Relaxed structures: Fm-3m LiF(100) on Pa-3 PtP2(100)

4 cells of LiF(100) on 1 of PtP2(100), with [01-1] along [010]; the film is strained by +1.8% and +1.8% in the plane and −0.9% along its normal. The learned potential PET-MAD placed the film on the substrate, for up to three pairs of terminations. DFT then relaxed up to 6 Å on each side of the interface, with the rest of the substrate held and the rest of the film rigid, and the same atoms of each slab alone.

The interface (36 F, 36 Li, 32 P and 16 Pt atoms), relaxed in r2SCAN+rVV10:
120
Lattice="5.7128 0 0 0 5.7128 0 0 0 53.76" pbc="T T F"
P 5.02 0.727 7.059
P 3.548 3.588 7.064
Pt 2.9 0.003 7.742
Pt 5.668 2.86 7.739
P 2.221 2.241 8.162
P 0.633 5.098 8.164
P 5.078 2.217 9.884
P 3.492 5.073 9.887
Pt 2.852 2.851 10.497
Pt 0.004 5.709 10.498
P 2.219 0.636 11.105
P 0.638 3.492 11.104
P 5.085 0.628 12.709
P 3.484 3.484 12.709
Pt 2.856 0 13.337
Pt 0 2.856 13.337
P 2.228 2.228 13.965
P 0.628 5.085 13.965
P 5.085 2.228 15.566
P 3.484 5.085 15.566
Pt 0 0 16.194
Pt 2.856 2.856 16.194
P 2.228 0.628 16.821
P 0.628 3.484 16.821
P 5.085 0.628 18.422
P 3.484 3.484 18.422
Pt 2.856 0 19.05
Pt 0 2.856 19.05
P 2.228 2.228 19.678
P 0.628 5.085 19.678
P 5.085 2.228 21.278
P 3.484 5.085 21.278
Pt 0 0 21.906
Pt 2.856 2.856 21.906
P 2.228 0.628 22.534
P 0.628 3.484 22.534
P 5.075 0.632 24.14
P 3.49 3.489 24.141
Pt 5.703 2.854 24.763
Pt 2.861 5.71 24.765
P 2.227 2.213 25.382
P 0.626 5.07 25.378
P 5.084 2.306 27.05
P 3.468 5.165 27.054
Pt 0.029 0.062 27.471
Pt 2.81 2.917 27.48
P 2.164 0.793 28.186
P 0.667 3.656 28.177
F 3.67 2.112 30.947
F 3.666 4.945 30.932
Li 2.229 0.666 31.006
Li 5.084 0.67 31.048
F 0.791 2.088 30.983
Li 2.224 3.523 31.037
Li 5.093 3.528 31.017
F 0.803 4.966 31.017
F 2.24 0.664 32.947
Li 0.8 2.087 32.949
Li 3.657 2.092 32.943
Li 3.656 4.944 32.942
F 5.076 0.663 32.958
F 2.234 3.516 32.952
F 5.081 3.518 32.952
Li 0.802 4.948 32.954
Li 2.231 0.657 34.916
Li 5.081 0.657 34.919
F 0.8 2.085 34.91
F 3.656 2.087 34.914
Li 2.23 3.512 34.919
Li 5.083 3.513 34.917
F 0.801 4.943 34.911
F 3.656 4.941 34.912
F 2.228 0.657 36.881
F 5.085 0.657 36.881
Li 0.8 2.085 36.881
Li 3.657 2.085 36.881
F 2.228 3.513 36.881
F 5.085 3.513 36.881
Li 0.8 4.941 36.881
Li 3.657 4.941 36.881
Li 2.228 0.657 38.845
Li 5.085 0.657 38.845
F 0.8 2.085 38.845
F 3.657 2.085 38.845
Li 2.228 3.513 38.845
Li 5.085 3.513 38.845
F 0.8 4.941 38.845
F 3.657 4.941 38.845
F 2.228 0.657 40.81
F 5.085 0.657 40.81
Li 0.8 2.085 40.81
Li 3.657 2.085 40.81
F 2.228 3.513 40.81
F 5.085 3.513 40.81
Li 0.8 4.941 40.81
Li 3.657 4.941 40.81
Li 2.228 0.657 42.774
Li 5.085 0.657 42.774
F 0.8 2.085 42.774
F 3.657 2.085 42.774
Li 2.228 3.513 42.774
Li 5.085 3.513 42.774
F 0.8 4.941 42.774
F 3.657 4.941 42.774
F 2.231 0.656 44.741
F 5.087 0.656 44.741
F 2.231 3.512 44.741
F 5.087 3.512 44.741
Li 0.805 2.088 44.753
Li 3.662 2.088 44.753
Li 0.805 4.944 44.753
Li 3.662 4.944 44.753
Li 2.229 0.655 46.668
Li 5.086 0.655 46.668
F 0.805 2.084 46.748
F 3.661 2.084 46.748
Li 2.229 3.511 46.668
Li 5.086 3.511 46.668
F 0.805 4.941 46.748
F 3.661 4.941 46.748

The strained slab of Fm-3m LiF(100) alone (36 F and 36 Li atoms), relaxed in r2SCAN+rVV10:
72
Lattice="5.7128 0 0 0 5.7128 0 0 0 30.24" pbc="T T F"
F 0.795 2.061 7.232
F 3.651 2.06 7.232
F 0.796 4.917 7.232
F 3.653 4.917 7.232
Li 2.222 0.631 7.291
Li 5.078 0.631 7.291
Li 2.221 3.488 7.291
Li 5.078 3.488 7.291
F 2.224 0.632 9.224
F 5.08 0.633 9.224
Li 0.792 2.06 9.212
Li 3.648 2.061 9.211
F 2.224 3.489 9.224
F 5.08 3.489 9.224
Li 0.792 4.917 9.212
Li 3.649 4.917 9.212
Li 2.219 0.631 11.191
Li 5.076 0.633 11.191
F 0.794 2.061 11.19
F 3.65 2.062 11.19
Li 2.221 3.487 11.19
Li 5.076 3.49 11.191
F 0.794 4.918 11.19
F 3.651 4.918 11.19
F 2.221 0.634 13.159
F 5.077 0.634 13.159
Li 0.793 2.062 13.159
Li 3.649 2.062 13.159
F 2.221 3.49 13.159
F 5.077 3.49 13.159
Li 0.793 4.918 13.159
Li 3.649 4.918 13.159
Li 2.221 0.634 15.123
Li 5.077 0.634 15.123
F 0.793 2.062 15.123
F 3.649 2.062 15.123
Li 2.221 3.49 15.123
Li 5.077 3.49 15.123
F 0.793 4.918 15.123
F 3.649 4.918 15.123
F 2.221 0.634 17.087
F 5.077 0.634 17.087
Li 0.793 2.062 17.087
Li 3.649 2.062 17.087
F 2.221 3.49 17.087
F 5.077 3.49 17.087
Li 0.793 4.918 17.087
Li 3.649 4.918 17.087
Li 2.221 0.634 19.052
Li 5.077 0.634 19.052
F 0.793 2.062 19.052
F 3.649 2.062 19.052
Li 2.221 3.49 19.052
Li 5.077 3.49 19.052
F 0.793 4.918 19.052
F 3.649 4.918 19.052
F 2.223 0.633 21.019
F 5.079 0.633 21.019
Li 0.798 2.064 21.031
Li 3.654 2.064 21.031
F 2.223 3.489 21.019
F 5.079 3.489 21.019
Li 0.798 4.921 21.031
Li 3.654 4.921 21.031
Li 2.222 0.632 22.945
Li 5.078 0.632 22.945
Li 2.222 3.488 22.945
Li 5.078 3.488 22.945
F 0.797 2.061 23.025
F 3.654 2.061 23.025
F 0.797 4.918 23.025
F 3.654 4.918 23.025
